Relaxed structures from a DFT study of interstitial O in amorphous In-Ga oxide (In:Ga = 1:1)

They can include metastable forms and reference structures, such as a clean host or a free molecule. Learned potentials proposed many of the starting structures, and made any amorphous part.

A periodic cell (Ga36In36O109, charge -2), relaxed in HSE06:
181
Lattice="13.2648 0 0 0 13.2648 0 0 0 13.2648" pbc="T T T"
In 3.547 6.771 0.008
In 3.769 0.265 0.193
In 3.301 3.394 0.24
Ga 6.934 3.222 0.308
O 8.028 4.735 0.264
O 1.181 3.746 0.366
In 7.53 9.907 0.685
O 8.11 1.937 0.828
Ga 7.055 6.224 0.752
In 12.707 2.545 0.882
O 8.067 7.767 0.9
O 11.832 8.261 0.887
O 9.613 9.913 0.947
O 7.689 12.133 0.907
O 5.305 3.272 1.094
O 10.624 2.829 1.307
Ga 10.489 11.515 1.306
O 3.3 5.182 1.371
In 4.182 9.995 1.443
O 2.827 1.605 1.486
In 0.561 8.441 1.513
O 4.366 12.054 1.52
O 10.254 5.544 1.639
In 0.83 12.079 1.599
O 3.928 7.968 1.661
O 1.848 10.126 1.67
O 13.145 0.696 1.876
In 10.015 7.797 1.89
Ga 6.166 12.243 1.904
O 10.01 13.082 2.136
O 12.136 11.376 2.296
In 1.446 4.839 2.414
O 6.424 5.842 2.473
O 6.469 10.469 2.513
O 0.655 6.715 2.565
In 8.376 1.059 2.694
O 13.123 3.556 2.697
Ga 10.229 3.975 2.726
O 6.399 0.515 2.84
In 4.885 4.261 2.869
In 11.656 0.285 3.266
Ga 2.472 1.809 3.255
O 10.528 9.446 3.349
O 2.89 3.581 3.46
O 8.942 2.918 3.617
In 4.263 7.603 3.642
O 1.613 12.113 3.557
O 0.215 9.205 3.73
O 4.163 9.84 3.667
O 9.019 7.384 3.774
Ga 7.271 6.686 3.864
Ga 12.061 10.348 3.918
In 2.137 10.105 3.961
O 5.87 2.995 4.322
O 10.991 4.52 4.323
O 4.33 5.636 4.336
O 6.17 8.017 4.42
O 3.526 0.913 4.451
O 11.377 1.829 4.546
O 1.028 1.619 4.61
In 0.402 7.157 4.61
In 6.074 10.198 4.589
O 8.853 0.479 4.742
In 5.537 0.91 4.673
In 12.82 3.413 4.732
O 2.446 7.914 4.665
O 1.141 5.176 4.772
O 12.401 12.148 4.82
Ga 9.63 9.095 4.865
Ga 0.791 13.028 4.899
O 7.784 5.41 5.1
In 9.943 6.029 5.241
Ga 9.615 2.128 5.252
O 6.173 12.255 5.254
Ga 2.901 5.109 5.372
O 11.781 7.073 5.386
O 8.21 10.19 5.373
Ga 6.866 3.892 5.546
O 11.377 9.881 5.733
O 2.327 10.083 6.049
In 8.154 12.259 6.028
In 2.654 1.585 6.271
O 7.97 2.65 6.349
O 9.51 7.978 6.388
O 2.685 3.674 6.533
O 1.741 12.979 6.463
Ga 2.607 8.256 6.561
O 3.419 6.481 6.703
O 5.874 9.501 6.719
O 4.682 1.476 6.868
O 12.893 3.909 6.865
O 0.851 7.74 6.936
O 10.439 2.401 7.026
O 5.707 4.316 7.003
In 11.726 11.489 6.952
In 11.562 8.165 7.127
O 9.936 5.213 7.156
In 7.75 8.781 7.204
O 9.889 12.465 7.192
O 12.289 0.175 7.302
Ga 2.215 11.402 7.258
In 5.225 6.263 7.586
Ga 11.203 3.967 7.655
Ga 1.257 3.76 7.757
O 7.183 6.804 7.754
O 3.95 11.661 7.833
O 7.148 12.474 7.87
Ga 10.645 0.806 8.007
Ga 4.975 2.963 8.014
Ga 4.867 10.085 8.081
O 0.573 11.224 8.116
O 1.498 1.977 8.206
Ga 8.043 2.48 8.193
O 3.532 8.788 8.159
In 5.312 13.229 8.249
Ga 8.593 5.732 8.359
Ga 0.795 6.841 8.539
O 12.245 6.908 8.628
O 11.413 9.835 8.554
O 8.248 9.964 8.71
O 1.687 5.249 8.813
In 0.233 0.218 8.896
O 9.026 1.129 8.915
O 6.366 2.108 8.866
O 8.358 4.048 9.136
O 3.736 3.468 9.287
Ga 8.302 12.7 9.316
O 9.533 6.913 9.378
O 11.393 4.175 9.459
O 4.799 6.014 9.616
Ga 9.781 10.04 9.6
O 4.238 0.751 9.745
O 11.645 1.05 9.699
In 13.256 10.045 9.754
O 1.38 8.026 9.85
O 5.081 10.136 9.938
Ga 3.235 5.105 9.98
O 9.83 11.853 9.966
In 2.538 1.971 10.248
O 1.689 0.123 10.269
In 11.318 6.104 10.296
In 3.246 9.047 10.262
O 7.005 13.056 10.544
O 12.837 11.929 10.693
O 0.718 3.029 10.826
O 1.861 10.445 10.816
In 11.82 2.773 10.927
O 7.497 5.822 10.882
In 5.696 1.408 11.018
Ga 8.063 4.098 11.029
Ga 8.681 7.358 11.007
O 6.96 8.183 11.018
Ga 5.776 6.732 11.14
O 9.754 8.954 11.089
O 13.257 6.006 11.163
O 12.583 8.882 11.336
Ga 6.247 9.861 11.34
Ga 1.305 12.068 11.442
In 11.033 12.878 11.396
O 4.104 7.707 11.481
Ga 0.638 7.65 11.563
O 6.713 3.057 11.714
O 2.678 5.01 11.723
O 9.61 3.409 11.879
O 7.678 10.81 11.918
Ga 0.729 4.498 11.975
O 10.082 6.336 11.979
O 3.64 1.962 12.069
O 9.191 0.308 12.211
Ga 7.511 12.654 12.364
O 11.584 1.406 12.537
O 12.037 4.166 12.599
In 11.042 9.425 12.614
O 5.757 0.255 12.779
O 5.586 6.14 12.904
O 11.337 11.476 12.93
Ga 9.713 1.855 13.106
Ga 10.241 4.848 13.142
O 1.586 7.679 13.078
O 5.536 9.779 13.093
O 1.873 12.517 13.1
